Relaxed point defects in TiV2Tc2Ru (Cmmm)

Each is one defect in a periodic cell, named by the atoms that it adds and removes. Nearby atoms may have rearranged, and its site needn't be the most stable one. Unless it was free, the lattice is the bulk crystal's, which may come from another functional.

One Ti vacancy (Ru12Tc24Ti11V24), relaxed in r2SCAN:
71
Lattice="6.4057 -6.4365 -6.0504 -6.4057 -6.4365 -6.0504 -6.4057 6.4365 -6.0504" pbc="T T T"
V -8.534 -4.27 -15.138
V -4.278 -4.27 -15.138
Tc -2.139 -8.618 -13.613
Ru -4.276 -6.437 -13.617
Tc -6.406 -4.265 -13.619
Tc -2.139 -4.255 -13.613
Tc -8.538 -2.187 -13.613
Tc -4.274 -2.187 -13.613
V -2.091 -10.755 -12.101
Ti -2.134 -6.437 -12.101
V -8.553 -4.25 -12.101
V -4.259 -4.25 -12.101
V -6.406 -2.171 -12.101
V -2.091 -2.118 -12.101
Tc 0 -10.694 -10.605
Tc -2.139 -8.618 -10.589
Ru -4.276 -6.437 -10.584
Ru 0 -6.437 -10.589
Tc -6.406 -4.265 -10.583
Tc -2.139 -4.255 -10.589
Tc -8.538 -2.187 -10.588
Tc -4.274 -2.187 -10.588
Tc 0 -2.179 -10.605
Ru -10.673 0 -10.601
Ru -6.406 0 -10.593
Ru -2.138 0 -10.601
V 0 -8.624 -9.088
Ti -2.147 -6.437 -9.065
Ti 2.147 -6.437 -9.065
V -8.534 -4.27 -9.064
V -4.278 -4.27 -9.064
V 0 -4.249 -9.088
V -6.406 -2.187 -9.063
V -2.128 -2.166 -9.088
V 2.128 -2.166 -9.088
Ti -8.553 0 -9.087
Ti -4.258 0 -9.087
Ti 0 0 -9.146
V -6.406 2.187 -9.063
Ru 0 -6.437 -7.558
Tc -2.132 -4.249 -7.563
Tc 2.132 -4.249 -7.563
Tc -4.266 -2.182 -7.562
Tc 0 -2.172 -7.569
Ru -6.406 0 -7.562
Ru -2.13 0 -7.567
Tc -4.266 2.182 -7.562
Ru -4.267 -6.437 -7.55
Ru 4.267 -6.437 -7.55
Tc -6.406 -4.257 -7.547
Tc -6.406 4.257 -7.547
Ti -2.143 -6.437 -6.05
Ti 2.143 -6.437 -6.05
V -4.315 -4.318 -6.05
V 0 -4.266 -6.05
V -6.406 -2.188 -6.05
V -2.147 -2.187 -6.05
V 2.147 -2.187 -6.05
Ti -4.272 0 -6.05
Ti 0 0 -6.05
V -6.406 2.188 -6.05
V -4.315 4.318 -6.05
Tc -2.132 -4.249 -4.538
Tc 2.132 -4.249 -4.538
Tc -4.266 -2.182 -4.539
Tc 0 -2.172 -4.532
Ru -2.13 0 -4.534
Tc -4.266 2.182 -4.539
V -2.128 -2.166 -3.013
V 2.128 -2.166 -3.013
Ti 0 0 -2.955

One V vacancy (Ru12Tc24Ti12V23), relaxed in r2SCAN:
71
Lattice="6.4057 -6.4365 -6.0504 -6.4057 -6.4365 -6.0504 -6.4057 6.4365 -6.0504" pbc="T T T"
Ti -6.406 -6.433 -15.134
V -8.532 -4.26 -15.136
V -4.279 -4.26 -15.136
Tc -2.147 -8.627 -13.626
Ru -4.266 -6.429 -13.607
Tc -6.406 -4.255 -13.61
Tc -2.143 -4.255 -13.611
Tc -8.537 -2.182 -13.608
Tc -4.274 -2.182 -13.608
V -2.094 -10.656 -12.101
Ti -2.081 -6.476 -12.101
V -8.553 -4.272 -12.101
V -4.259 -4.272 -12.101
V -6.406 -2.176 -12.101
V -2.129 -2.174 -12.101
Tc 0 -10.689 -10.58
Tc -2.147 -8.627 -10.576
Ru -4.266 -6.429 -10.594
Ru 0 -6.411 -10.559
Tc -6.406 -4.255 -10.591
Tc -2.143 -4.255 -10.591
Tc -8.537 -2.182 -10.594
Tc -4.274 -2.182 -10.594
Tc 0 -2.179 -10.592
Ru -10.669 -0.003 -10.587
Ru -6.406 -0.004 -10.6
Ru -2.142 -0.003 -10.587
V 0 -8.613 -9.132
Ti -6.406 -6.433 -9.068
Ti -2.128 -6.444 -9.081
Ti 2.128 -6.444 -9.081
V -8.532 -4.26 -9.065
V -4.279 -4.26 -9.065
V 0 -4.273 -9.087
V -2.152 -2.175 -9.063
V 2.152 -2.175 -9.063
Ti -8.534 -0.008 -9.07
Ti -4.278 -0.008 -9.07
V -6.406 2.164 -9.064
V -6.406 -2.176 -9.019
Ru -4.263 -6.439 -7.565
Ru 0 -6.44 -7.552
Ru 4.263 -6.439 -7.565
Tc -6.406 -4.252 -7.572
Tc -2.13 -4.262 -7.564
Tc 2.13 -4.262 -7.564
Tc -4.259 -2.19 -7.576
Tc 0 -2.177 -7.559
Ru -6.406 0.026 -7.593
Ru -2.139 0.007 -7.557
Tc -4.263 2.182 -7.56
Tc -6.406 4.258 -7.559
Ti -6.406 -6.42 -6.05
Ti -2.146 -6.427 -6.05
Ti 2.146 -6.427 -6.05
V 0 -4.259 -6.05
V -4.311 -4.22 -6.05
V -2.149 -2.171 -6.05
V 2.149 -2.171 -6.05
Ti -4.325 -0.039 -6.05
Ti 0 -0.002 -6.05
V -6.406 2.165 -6.05
V -4.277 4.263 -6.05
Tc -2.13 -4.262 -4.537
Tc 2.13 -4.262 -4.537
Tc -4.259 -2.19 -4.525
Tc 0 -2.177 -4.542
Ru -2.139 0.007 -4.544
Tc -4.263 2.182 -4.54
V -2.152 -2.175 -3.038
V 2.152 -2.175 -3.038

One Tc vacancy (Ru12Tc23Ti12V24), relaxed in r2SCAN:
71
Lattice="6.4057 -6.4365 -6.0504 -6.4057 -6.4365 -6.0504 -6.4057 6.4365 -6.0504" pbc="T T T"
Ti -6.406 -6.369 -15.166
V -8.513 -4.263 -15.153
V -4.299 -4.263 -15.153
Tc -2.135 -8.62 -13.611
Ru -4.273 -6.436 -13.618
Tc -6.406 -4.254 -13.625
Tc -2.139 -4.259 -13.616
Tc -8.54 -2.183 -13.615
Tc -4.271 -2.183 -13.615
Ti 0 -12.806 -12.061
V -2.107 -10.7 -12.073
V 0 -8.658 -12.072
Ti -2.131 -6.442 -12.103
V -8.549 -4.263 -12.101
V -4.262 -4.263 -12.101
V 0 -4.259 -12.099
V -6.406 -2.175 -12.103
V -2.133 -2.171 -12.103
Tc -2.105 -8.642 -10.588
Ru -4.265 -6.446 -10.588
Ru 0 -6.439 -10.588
Tc -6.406 -4.264 -10.588
Tc -2.133 -4.259 -10.588
Tc -8.541 -2.183 -10.588
Tc -4.271 -2.183 -10.588
Tc 0 -2.164 -10.588
Ru -10.666 0.011 -10.588
Ru -6.406 -0.003 -10.588
Ru -2.146 0.011 -10.588
V 0 -8.658 -9.104
Ti -2.131 -6.442 -9.073
Ti 2.131 -6.442 -9.073
V -8.549 -4.263 -9.075
V -4.262 -4.263 -9.075
V 0 -4.259 -9.078
V -6.406 -2.175 -9.073
V -2.133 -2.171 -9.074
V 2.133 -2.171 -9.074
Ti -8.536 -0.002 -9.071
Ti -4.275 -0.002 -9.071
V -6.406 2.178 -9.078
Ru -4.273 -6.436 -7.559
Ru 0 -6.446 -7.569
Ru 4.273 -6.436 -7.559
Tc -6.406 -4.254 -7.551
Tc -2.139 -4.259 -7.561
Tc 2.139 -4.259 -7.561
Tc -4.271 -2.183 -7.561
Tc 0 -2.169 -7.57
Ru -6.406 -0.009 -7.557
Ru -2.133 0 -7.567
Tc -4.266 2.177 -7.565
Tc -6.406 4.267 -7.556
Ti -2.131 -6.439 -6.055
Ti 2.131 -6.439 -6.055
V -2.134 -2.177 -6.055
V 2.134 -2.177 -6.055
Ti -4.275 -0.005 -6.053
Ti 0 -0.002 -6.058
V -4.273 4.266 -6.052
V -4.299 -4.263 -6.023
V 0 -4.258 -6.048
Tc -2.134 -4.257 -4.538
Tc 2.134 -4.257 -4.538
Tc -4.301 -2.205 -4.538
Tc 0 -2.177 -4.538
Ru -2.14 -0.009 -4.538
Tc -4.273 2.178 -4.538
V -2.134 -2.177 -3.021
V 2.134 -2.177 -3.021
Ti 0 -0.002 -3.017

One Ru vacancy (Ru11Tc24Ti12V24), relaxed in r2SCAN:
71
Lattice="6.4057 -6.4365 -6.0504 -6.4057 -6.4365 -6.0504 -6.4057 6.4365 -6.0504" pbc="T T T"
Ti -6.322 -6.437 -15.165
V -4.27 -4.288 -15.159
V -8.536 -4.268 -15.123
Tc -2.137 -8.615 -13.618
Ru -4.27 -6.437 -13.607
Tc -6.404 -4.259 -13.618
Tc -2.137 -4.259 -13.618
Tc -8.543 -2.178 -13.609
Tc -4.27 -2.181 -13.617
V -2.131 -10.704 -12.104
Ti -6.404 -6.437 -12.108
Ti -2.137 -6.437 -12.108
V -8.538 -4.269 -12.108
V -4.27 -4.254 -12.099
V -6.41 -2.169 -12.104
V -2.131 -2.169 -12.104
Ti -12.728 0 -12.062
Ti -8.625 0 -12.062
Ti -4.27 0 -12.098
Tc 0 -10.676 -10.588
Tc -2.138 -8.615 -10.588
Ru -4.27 -6.437 -10.588
Ru -0.004 -6.437 -10.588
Tc -6.403 -4.259 -10.588
Tc -2.138 -4.259 -10.588
Tc -8.541 -2.197 -10.588
Tc -4.27 -2.176 -10.588
Tc 0 -2.197 -10.588
Ru -6.424 0 -10.588
Ru -2.117 0 -10.588
V -0.003 -8.604 -9.069
Ti -6.404 -6.437 -9.069
Ti -2.137 -6.437 -9.069
Ti 2.135 -6.437 -9.074
V -8.538 -4.269 -9.069
V -4.27 -4.254 -9.077
V -0.003 -4.269 -9.069
V -6.41 -2.169 -9.072
V -2.131 -2.169 -9.072
V 2.135 -2.149 -9.108
Ti -8.625 0 -9.115
Ti -4.27 0 -9.079
V -6.41 2.169 -9.072
Ru -4.27 -6.437 -7.569
Tc -6.404 -4.259 -7.558
Tc -2.137 -4.259 -7.558
Tc 2.135 -4.256 -7.566
Tc -4.27 -2.181 -7.56
Tc 0.002 -2.178 -7.568
Ru -6.419 0 -7.577
Ru -2.122 0 -7.577
Tc -4.27 2.181 -7.56
Tc -6.404 4.259 -7.558
Ru -0.013 -6.437 -7.549
Ru 4.284 -6.437 -7.549
V -0.005 -4.268 -6.054
V -6.408 -2.168 -6.057
V -2.133 -2.168 -6.057
Ti -4.27 0 -6.052
V -6.408 2.168 -6.057
V -4.27 -4.288 -6.018
V 2.135 -2.182 -6.049
V -4.27 4.288 -6.018
Tc 2.135 -4.261 -4.538
Tc -2.135 -4.24 -4.538
Tc -4.27 -2.174 -4.538
Tc 0.003 -2.178 -4.538
Ru -2.131 0 -4.538
Tc -4.27 2.174 -4.538
V -2.133 -2.168 -3.018
V 2.135 -2.182 -3.027
